Relaxed surfaces of SrRuSn2 (Cmcm)

Miller indices refer to the conventional cell with roughly a = 4.4 Å, b = 11.3 Å, c = 7.5 Å. A slab's termination, or an adsorbate's site, needn't be the most stable one. Unless it was free, the lattice is the bulk crystal's, which may come from another functional.

A (010) slab (6 Ru, 12 Sn and 6 Sr atoms), relaxed in r2SCAN:
24
Lattice="4.3584 0 0 0 7.6842 0 0 0 31.5435" pbc="T T F"
Sr 0 5.763 7.946
Sn 2.179 0.417 8.857
Sn 2.179 3.425 8.857
Ru 0 1.921 9.573
Ru 2.179 5.763 10.423
Sn 0 4.209 11.042
Sn 0 7.317 11.042
Sr 2.179 1.921 12.171
Sr 2.179 5.763 13.538
Sn 0 0.393 14.696
Sn 0 3.45 14.696
Ru 2.179 1.921 15.362
Ru 0 5.763 16.181
Sn 2.179 4.235 16.847
Sn 2.179 7.292 16.847
Sr 0 1.921 18.006
Sr 0 5.763 19.372
Sn 2.179 0.367 20.501
Sn 2.179 3.475 20.501
Ru 0 1.921 21.121
Ru 2.179 5.763 21.97
Sn 0 4.259 22.687
Sn 0 7.267 22.687
Sr 2.179 1.921 23.598

A (170) slab (14 Ru, 28 Sn and 14 Sr atoms), relaxed in r2SCAN:
56
Lattice="7.6842 0 0 0 16.3321 0 0 0 26.5859" pbc="T T F"
Sr 1.921 15.889 7.922
Ru 5.763 11.315 8.231
Sn 4.233 13.496 8.192
Sn 7.293 13.496 8.192
Sr 1.921 3.747 9.38
Sn 0.386 10.761 9.371
Sn 3.456 10.761 9.371
Sn 4.252 1.35 9.523
Sn 7.274 1.35 9.523
Sr 5.763 8.329 9.545
Ru 5.763 15.397 9.47
Ru 1.921 13.007 9.555
Ru 5.763 3.169 10.92
Sr 1.921 7.93 10.888
Sn 0.373 14.871 10.886
Sn 3.469 14.871 10.886
Ru 1.921 0.788 10.979
Sn 4.237 5.476 11.016
Sn 7.289 5.476 11.016
Sr 5.763 12.446 11.205
Sn 0.372 2.631 12.298
Sn 3.47 2.631 12.298
Ru 1.921 4.903 12.461
Ru 5.763 7.27 12.485
Sr 1.921 11.966 12.498
Sr 5.763 0.192 12.647
Sn 4.225 9.531 12.717
Sn 7.301 9.531 12.717
Sn 0.383 6.704 13.869
Sn 3.459 6.704 13.869
Sr 1.921 16.043 13.939
Sr 5.763 4.269 14.088
Ru 1.921 8.965 14.1
Ru 5.763 11.331 14.125
Sn 4.214 13.604 14.288
Sn 7.312 13.604 14.288
Sr 1.921 3.789 15.381
Sn 0.395 10.759 15.57
Sn 3.447 10.759 15.57
Ru 5.763 15.446 15.607
Sn 4.215 1.363 15.7
Sn 7.311 1.363 15.7
Sr 5.763 8.304 15.698
Ru 1.921 13.066 15.666
Ru 5.763 3.227 17.031
Sr 1.921 7.906 17.041
Ru 1.921 0.838 17.116
Sn 0.41 14.885 17.063
Sn 3.432 14.885 17.063
Sn 4.228 5.473 17.214
Sn 7.298 5.473 17.214
Sr 5.763 12.487 17.206
Sn 0.391 2.738 18.394
Sn 3.451 2.738 18.394
Ru 1.921 4.92 18.355
Sr 5.763 0.346 18.663

A (041) slab (8 Ru, 16 Sn and 8 Sr atoms), relaxed in r2SCAN:
32
Lattice="4.3584 0 0 2.1792 16.4385 0 0 0 25.3031" pbc="T T F"
Sn 2.179 15.437 7.746
Sn 2.179 2.96 8.293
Sr 4.358 10.043 8.536
Ru 4.358 1.496 8.647
Sr 4.358 5.534 8.726
Sn 2.179 12.606 8.768
Ru 4.358 14.198 8.951
Sn 2.179 0.337 9.684
Sn 2.179 8.017 10.167
Ru 2.179 10.761 10.842
Sn 4.358 12.471 11.061
Sr 4.358 2.586 11.447
Sn 2.179 5.155 11.513
Ru 4.358 6.776 11.496
Sr 2.179 15.007 11.469
Sn 4.358 9.486 11.946
Sn 2.179 0.867 13.357
Ru 2.179 3.577 13.807
Sn 4.358 5.199 13.79
Sr 2.179 11.785 13.834
Sr 2.179 7.767 13.856
Sn 4.358 14.321 14.242
Ru 2.179 16.031 14.461
Sn 4.358 2.336 15.136
Sn 4.358 10.017 15.619
Ru 4.358 12.594 16.352
Sn 2.179 14.186 16.535
Sr 2.179 4.82 16.577
Ru 2.179 8.857 16.656
Sr 2.179 0.31 16.767
Sn 4.358 7.394 17.01
Sn 2.179 11.355 17.557
